Relaxed structures: I4/mmm Y2BiO2(001) on Pnma NiSi(001)

6 cells of Y2BiO2(001) on 5 of NiSi(001), with [2-10] along [120]; the film is strained by −1.2% and −3.5% in the plane and +2.0% along its normal. The learned potential PET-MAD placed the film on the substrate, for up to three pairs of terminations. DFT then relaxed up to 6 Å on each side of the interface, with the rest of the substrate held and the rest of the film rigid, and the same atoms of each slab alone.

The interface (12 Bi, 50 Ni, 24 O, 50 Si and 24 Y atoms), relaxed in r2SCAN+rVV10:
160
Lattice="-6.657 5.109 0 -3.3285 -10.218 0 0 0 40.32" pbc="T T F"
Si -4.159 -9.282 7.036
Si -7.488 -4.173 7.036
Si -4.159 -4.173 7.036
Si -7.488 0.936 7.036
Si -4.159 0.936 7.036
Ni -5.825 -7.796 7.453
Ni -9.154 -2.687 7.453
Ni -5.825 -2.687 7.453
Ni -2.497 -2.687 7.453
Ni -5.825 2.421 7.453
Ni -9.153 -5.196 8.115
Ni -5.824 -5.196 8.115
Ni -2.496 -5.196 8.115
Ni -5.824 -0.087 8.115
Ni -2.496 -0.087 8.115
Si -7.489 -6.755 8.591
Si -4.161 -6.755 8.591
Si -7.489 -1.646 8.591
Si -4.161 -1.646 8.591
Si -0.832 -1.646 8.591
Si -9.153 -3.497 9.608
Si -5.825 -3.497 9.608
Si -2.496 -3.497 9.608
Si -5.825 1.612 9.608
Si -2.496 1.612 9.608
Ni -7.49 -5.085 10.163
Ni -4.161 -5.085 10.163
Ni -7.49 0.024 10.163
Ni -4.161 0.024 10.163
Ni -0.833 0.024 10.163
Ni -4.161 -7.619 10.823
Ni -7.489 -2.51 10.823
Ni -4.161 -2.51 10.823
Ni -0.832 -2.51 10.823
Ni -4.161 2.599 10.823
Si -5.824 -6.025 11.42
Si -2.496 -6.025 11.42
Si -5.824 -0.916 11.42
Si -2.496 -0.916 11.42
Si -5.824 4.193 11.42
Si -4.161 -9.304 12.335
Si -7.489 -4.195 12.335
Si -4.161 -4.195 12.335
Si -7.489 0.914 12.335
Si -4.161 0.914 12.335
Ni -5.825 -7.705 12.923
Ni -9.153 -2.595 12.923
Ni -5.825 -2.595 12.923
Ni -2.496 -2.595 12.923
Ni -5.825 2.513 12.923
Ni -9.153 -5.15 13.606
Ni -5.825 -5.15 13.606
Ni -2.496 -5.15 13.606
Ni -5.825 -0.041 13.606
Ni -2.496 -0.041 13.606
Si -7.489 -6.749 14.194
Si -4.161 -6.749 14.194
Si -7.489 -1.64 14.194
Si -4.161 -1.64 14.194
Si -0.832 -1.64 14.194
Si -9.141 -3.478 15.147
Si -5.832 -3.486 15.113
Si -2.501 -3.476 15.131
Si -5.829 1.634 15.12
Si -2.513 1.615 15.11
Ni -7.477 -5.077 15.74
Ni -4.172 -5.085 15.709
Ni -7.496 0.036 15.713
Ni -4.189 0.014 15.725
Ni -0.83 0.039 15.675
Ni -4.21 -7.595 16.347
Ni -4.161 2.564 16.334
Ni -7.447 -2.578 16.423
Ni -4.186 -2.536 16.372
Ni -0.821 -2.509 16.4
Si -2.479 -6.088 16.959
Si -5.858 -0.988 17.002
Si -2.51 -0.987 16.977
Si -5.803 4.172 16.965
Si -5.862 -6.012 17.055
Si -4.223 -9.175 17.851
Si -4.127 -4.263 17.898
Si -4.172 0.748 17.967
Si -7.627 1.021 17.99
Si -7.425 -4.129 18.218
Ni -6.159 -7.74 18.494
Ni -9.132 -2.643 18.453
Ni -5.575 2.444 18.46
Ni -5.583 -2.578 18.641
Ni -2.858 -2.576 18.681
Ni -2.495 -5.273 19.108
Ni -9.415 -5.196 19.061
Ni -6.066 -0.103 19.064
Ni -2.284 -0.071 19.083
Ni -5.632 -5.206 19.226
Si -0.825 -1.849 19.178
Si -4.293 -7.018 19.482
Si -7.561 -6.303 19.606
Si -7.467 -1.811 19.792
Si -4.173 -0.943 19.85
Y -3.128 2.24 21.816
Y -8.16 -4.566 21.883
Y -4.893 -2.935 21.864
Y -1.591 -1.18 21.896
Y -6.534 0.464 21.866
Y -3.124 -6.328 21.98
O -4.846 1.362 22.91
O -7.368 2.204 22.918
O -4.842 -7.179 23.038
O -7.335 -6.307 22.975
O -4.009 -4.608 22.975
O -6.505 -3.765 23.048
O -3.222 -2.065 23.022
O -5.694 -1.214 22.992
O -2.363 0.522 22.98
O -6.52 4.765 22.959
O -9 -2.918 23.066
O -8.15 -0.333 23.105
Y -4.041 -0.329 24.125
Y -5.685 3.048 24.085
Y -4.024 -8.891 24.177
Y -5.679 -5.476 24.163
Y -2.358 -3.734 24.168
Y -7.322 -2.061 24.208
Bi -3.186 -6.314 26.402
Bi -8.179 -4.611 26.402
Bi -4.85 -2.908 26.402
Bi -1.522 -1.205 26.402
Bi -6.514 0.498 26.402
Bi -3.186 2.201 26.402
Y -4.025 -8.872 28.652
Y -5.689 -5.466 28.652
Y -2.36 -3.763 28.652
Y -7.353 -2.06 28.652
Y -4.025 -0.357 28.652
Y -5.689 3.049 28.652
O -4.854 -7.169 29.752
O -7.349 -6.319 29.78
O -4.021 -4.617 29.78
O -6.518 -3.763 29.752
O -9.014 -2.913 29.78
O -3.19 -2.06 29.752
O -5.685 -1.21 29.78
O -8.182 -0.357 29.752
O -2.357 0.492 29.78
O -4.854 1.346 29.752
O -7.349 2.196 29.78
O -6.518 4.752 29.752
Y -3.189 -6.32 30.935
Y -8.182 -4.617 30.935
Y -4.853 -2.914 30.935
Y -1.525 -1.211 30.935
Y -6.517 0.492 30.935
Y -3.189 2.195 30.935
Bi -4.019 -8.865 33.394
Bi -5.683 -5.459 33.394
Bi -2.354 -3.756 33.394
Bi -7.347 -2.053 33.394
Bi -4.019 -0.35 33.394
Bi -5.683 3.056 33.394

The strained slab of I4/mmm Y2BiO2(001) alone (12 Bi, 24 O and 24 Y atoms), relaxed in r2SCAN+rVV10:
60
Lattice="-6.657 5.109 0 -3.3285 -10.218 0 0 0 25.6" pbc="T T F"
Y -3.213 -6.38 7.092
Y -8.206 -4.676 7.092
Y -4.878 -2.974 7.092
Y -1.549 -1.27 7.092
Y -6.542 0.432 7.092
Y -3.213 2.135 7.092
O -7.374 -6.38 8.121
O -4.045 -4.677 8.12
O -9.038 -2.974 8.122
O -5.71 -1.271 8.122
O -2.381 0.432 8.122
O -7.374 2.135 8.12
O -4.878 -7.231 8.152
O -6.542 -3.825 8.152
O -3.213 -2.122 8.152
O -8.206 -0.419 8.152
O -4.878 1.284 8.152
O -6.542 4.69 8.152
Y -4.046 -8.934 9.37
Y -5.71 -5.528 9.37
Y -2.381 -3.825 9.37
Y -7.374 -2.122 9.37
Y -4.046 -0.419 9.371
Y -5.71 2.987 9.37
Bi -3.214 -6.38 11.496
Bi -8.207 -4.677 11.496
Bi -4.878 -2.974 11.496
Bi -1.55 -1.271 11.496
Bi -6.543 0.432 11.496
Bi -3.214 2.135 11.496
Y -4.053 -8.937 13.745
Y -5.717 -5.531 13.745
Y -2.389 -3.828 13.745
Y -7.382 -2.125 13.745
Y -4.053 -0.422 13.745
Y -5.717 2.984 13.745
O -4.882 -7.235 14.846
O -6.546 -3.829 14.846
O -3.218 -2.126 14.846
O -8.211 -0.423 14.846
O -4.882 1.28 14.846
O -6.547 4.686 14.846
O -7.378 -6.385 14.874
O -4.049 -4.682 14.874
O -9.042 -2.979 14.874
O -5.714 -1.276 14.874
O -2.385 0.427 14.874
O -7.378 2.13 14.874
Y -3.217 -6.385 16.029
Y -8.21 -4.682 16.029
Y -4.882 -2.979 16.029
Y -1.553 -1.276 16.029
Y -6.546 0.427 16.029
Y -3.217 2.13 16.029
Bi -4.047 -8.93 18.487
Bi -5.711 -5.524 18.487
Bi -2.383 -3.821 18.487
Bi -7.376 -2.118 18.487
Bi -4.047 -0.415 18.487
Bi -5.711 2.991 18.487

The interface (12 Bi, 50 Ni, 24 O, 50 Si and 24 Y atoms), relaxed in r2SCAN+rVV10:
160
Lattice="-6.657 5.109 0 -3.3285 -10.218 0 0 0 40.32" pbc="T T F"
Si -4.159 -9.282 7.199
Si -7.488 -4.173 7.199
Si -4.159 -4.173 7.199
Si -7.488 0.936 7.199
Si -4.159 0.936 7.199
Ni -5.825 -7.796 7.616
Ni -9.154 -2.687 7.616
Ni -5.825 -2.687 7.616
Ni -2.497 -2.687 7.616
Ni -5.825 2.421 7.616
Ni -9.153 -5.196 8.278
Ni -5.824 -5.196 8.278
Ni -2.496 -5.196 8.278
Ni -5.824 -0.087 8.278
Ni -2.496 -0.087 8.278
Si -7.489 -6.755 8.753
Si -4.161 -6.755 8.753
Si -7.489 -1.646 8.753
Si -4.161 -1.646 8.753
Si -0.832 -1.646 8.753
Si -9.153 -3.497 9.771
Si -5.825 -3.497 9.771
Si -2.496 -3.497 9.771
Si -5.825 1.612 9.771
Si -2.496 1.612 9.771
Ni -7.49 -5.085 10.326
Ni -4.161 -5.085 10.326
Ni -7.49 0.024 10.326
Ni -4.161 0.024 10.326
Ni -0.833 0.024 10.326
Ni -4.161 -7.619 10.986
Ni -7.489 -2.51 10.986
Ni -4.161 -2.51 10.986
Ni -0.832 -2.51 10.986
Ni -4.161 2.599 10.986
Si -5.824 -6.025 11.583
Si -2.496 -6.025 11.583
Si -5.824 -0.916 11.583
Si -2.496 -0.916 11.583
Si -5.824 4.193 11.583
Si -4.161 -9.304 12.498
Si -7.489 -4.195 12.498
Si -4.161 -4.195 12.498
Si -7.489 0.914 12.498
Si -4.161 0.914 12.498
Ni -5.825 -7.705 13.086
Ni -9.153 -2.595 13.086
Ni -5.825 -2.595 13.086
Ni -2.496 -2.595 13.086
Ni -5.825 2.513 13.086
Ni -9.153 -5.15 13.769
Ni -5.825 -5.15 13.769
Ni -2.496 -5.15 13.769
Ni -5.825 -0.041 13.769
Ni -2.496 -0.041 13.769
Si -7.489 -6.749 14.357
Si -4.161 -6.749 14.357
Si -7.489 -1.64 14.357
Si -4.161 -1.64 14.357
Si -0.832 -1.64 14.357
Si -9.156 -3.467 15.278
Si -5.838 -3.477 15.286
Si -2.513 -3.479 15.274
Si -2.495 1.625 15.264
Si -5.788 1.654 15.304
Ni -7.456 0.04 15.84
Ni -7.511 -5.072 15.887
Ni -4.175 -5.081 15.906
Ni -4.173 0.027 15.946
Ni -0.835 0.032 15.876
Ni -4.178 -7.63 16.514
Ni -4.178 -2.549 16.525
Ni -0.859 -2.497 16.482
Ni -7.493 -2.538 16.552
Ni -4.078 2.559 16.559
Si -2.472 -6.052 17.098
Si -5.818 4.142 17.122
Si -5.851 -6.007 17.17
Si -5.835 -0.956 17.168
Si -2.52 -0.943 17.174
Si -7.554 1.021 17.995
Si -4.118 -9.343 18.052
Si -4.154 -4.304 18.171
Si -7.637 -4.129 18.178
Si -4.06 0.948 18.334
Ni -5.798 2.409 18.49
Ni -2.672 -7.682 18.642
Ni -2.729 -2.631 18.639
Ni -5.614 -7.699 18.656
Ni -5.644 -2.605 18.695
Ni -5.988 -5.174 19.292
Ni -2.272 -5.237 19.271
Ni -6.086 -0.116 19.297
Ni -9.303 -5.388 19.357
Ni -2.253 -0.21 19.356
Si -7.488 -6.888 19.737
Si -0.859 -2.038 19.804
Si -4.199 -1.25 19.843
Si -4.154 -6.396 19.851
Si -7.519 -1.864 19.85
Bi -6.246 -3.615 21.593
Bi -7.235 0.892 21.571
Bi -9.143 -4.809 21.949
Bi -2.679 -0.786 22.057
Bi -4.287 2.325 22.217
Bi -4.159 -6.447 22.399
Y -3.409 -3.808 24.226
Y -8.4 -2.133 24.282
Y -5.061 -0.316 24.268
Y -6.722 3.07 24.318
Y -5.077 -8.859 24.364
Y -6.73 -5.532 24.38
O -4.244 -2.075 25.306
O -2.554 -5.489 25.365
O -5.036 -4.618 25.449
O -7.555 -3.792 25.436
O -1.76 -2.941 25.38
O -6.728 -1.223 25.356
O -0.921 -0.369 25.45
O -5.916 1.337 25.411
O -3.378 -8.037 25.489
O -5.894 -7.194 25.538
O -3.432 0.474 25.474
O -5.085 3.873 25.522
Y -5.882 -2.908 26.542
Y -7.575 0.47 26.539
Y -4.199 -6.314 26.604
Y -9.231 -4.631 26.626
Y -2.596 -1.255 26.552
Y -4.259 2.162 26.637
Bi -6.733 -5.486 28.778
Bi -3.405 -3.783 28.778
Bi -8.398 -2.08 28.778
Bi -5.069 -0.377 28.778
Bi -1.741 1.326 28.778
Bi -6.733 3.029 28.778
Y -4.237 -6.338 30.889
Y -9.23 -4.635 30.889
Y -5.901 -2.932 30.889
Y -2.573 -1.229 30.889
Y -7.566 0.474 30.889
Y -4.237 2.177 30.889
O -3.403 -8.041 32.115
O -5.9 -7.189 32.147
O -2.571 -5.486 32.147
O -5.068 -4.635 32.115
O -7.564 -3.783 32.147
O -1.739 -2.932 32.115
O -4.236 -2.08 32.147
O -6.732 -1.229 32.115
O -0.907 -0.377 32.147
O -3.403 0.474 32.115
O -5.9 1.326 32.147
O -5.068 3.88 32.115
Y -6.732 -5.486 33.163
Y -3.404 -3.783 33.163
Y -8.396 -2.08 33.163
Y -5.068 -0.377 33.163
Y -1.739 1.326 33.163
Y -6.732 3.029 33.163

The strained slab of I4/mmm Y2BiO2(001) alone (12 Bi, 24 O and 24 Y atoms), relaxed in r2SCAN+rVV10:
60
Lattice="-6.657 5.109 0 -3.3285 -10.218 0 0 0 25.6" pbc="T T F"
Bi -3.885 -6.577 7.091
Bi -9.158 -4.164 7.082
Bi -6.013 -2.635 7.091
Bi -2.988 -1.08 7.073
Bi -7.412 0.153 7.093
Bi -4.382 1.643 7.064
Y -6.75 -5.484 9.542
Y -6.736 2.974 9.546
Y -3.416 -3.809 9.575
Y -1.751 1.3 9.558
Y -8.4 -2.095 9.663
Y -5.087 -0.415 9.67
O -5.922 -7.199 10.665
O -5.09 -4.662 10.7
O -7.566 -3.831 10.749
O -1.743 -2.957 10.7
O -0.911 -0.421 10.666
O -5.078 3.854 10.675
O -3.431 -8.075 10.787
O -2.595 -5.486 10.76
O -4.235 -2.135 10.766
O -3.399 0.456 10.789
O -5.922 1.322 10.756
O -6.745 -1.255 10.852
Y -9.248 -4.683 11.845
Y -4.238 2.172 11.848
Y -4.271 -6.362 11.852
Y -5.903 -2.981 11.896
Y -2.56 -1.257 11.855
Y -7.587 0.471 11.895
Bi -6.744 -5.512 14.105
Bi -3.416 -3.809 14.105
Bi -8.408 -2.106 14.105
Bi -5.08 -0.403 14.105
Bi -1.751 1.3 14.105
Bi -6.744 3.003 14.105
Y -4.248 -6.364 16.216
Y -9.241 -4.661 16.216
Y -5.912 -2.958 16.216
Y -2.584 -1.255 16.216
Y -7.576 0.447 16.216
Y -4.248 2.151 16.216
O -3.414 -8.067 17.443
O -5.079 -4.661 17.443
O -1.75 -2.958 17.443
O -6.743 -1.255 17.443
O -3.414 0.447 17.443
O -5.079 3.853 17.443
O -5.911 -7.215 17.474
O -2.582 -5.512 17.474
O -7.575 -3.809 17.474
O -4.247 -2.106 17.474
O -0.918 -0.403 17.474
O -5.911 1.3 17.474
Y -6.743 -5.512 18.491
Y -3.414 -3.809 18.491
Y -8.407 -2.106 18.491
Y -5.079 -0.403 18.491
Y -1.75 1.3 18.491
Y -6.743 3.003 18.491
